Hexagonal Zr2CSb from first principles

This crystal was modelled from Hf2CSb (P63/mmc; itself a constructed crystal) by replacing Hf by Zr.

r2SCAN: meta-GGA DFT (our DFT code), gave the structure
PBEsol: plane-wave DFT (our DFT code), relaxed for itself

Computing times, on virtual CPUs of a shared Intel Xeon server
Method | k-points | One run
r2SCAN (our DFT code) | 12×12×3 | 64 s on 1 CPU
PBEsol (our DFT code) | 12×12×3 | 46 s on 1 CPU
LAK (VASP) | 12×12×3 | not given
OFR2 (VASP) | 12×12×3 | not given
HSE06 (our DFT code) | 10×10×3 | 65 s on 6 CPUs
One run is the wall time to compute the 8-atom cell from scratch, at fixed geometry with those k-points, plus any analysis of its bands, orbitals and charges, which differs between methods.

The formation energy's elemental references include diamond-cubic C. The resistivity is only the part that phonons cause in a perfect, ordered crystal, by the Boltzmann equation with harmonic phonons and no thermal expansion. In tests, half of 74 compounds measured 1.1 to 2 times r2SCAN's value, or 1.2 to 2.1 times PBEsol's, in part from their defects. A quarter measured more, carbides often several times as much, and a few about a third less than was computed. The mean over directions is the inverse of the mean conductivity, and is near a polycrystal's value.

Formation energy (eV/atom): r2SCAN gives −0.938, PBEsol gives −0.894
Volume per atom (Å³): r2SCAN gives 18.04, PBEsol gives 17.49
Resistivity from phonons at 300 K (mean over directions), in μΩ cm: r2SCAN gives 27.6, PBEsol gives 22.2
Bulk modulus (GPa): PBEsol gives 144

It has no band gap in r2SCAN, and the states at the Fermi level are mainly Zr d and Sb p. It has none in HSE06 either.

At 0 K, r2SCAN finds no imaginary vibration in a supercell of 256 atoms.

The crystal is hexagonal (P63/mmc). Its primitive cell in fractional coordinates:
a, b, c = 3.462, 3.462, 13.899 Å; α, β, γ = 90°, 90°, 120°
C 0 0 0
C 0 0 0.5
Sb 0.3333 0.6667 0.25
Sb 0.6667 0.3333 0.75
Zr 0.3333 0.6667 0.5878
Zr 0.6667 0.3333 0.4122
Zr 0.6667 0.3333 0.0878
Zr 0.3333 0.6667 0.9122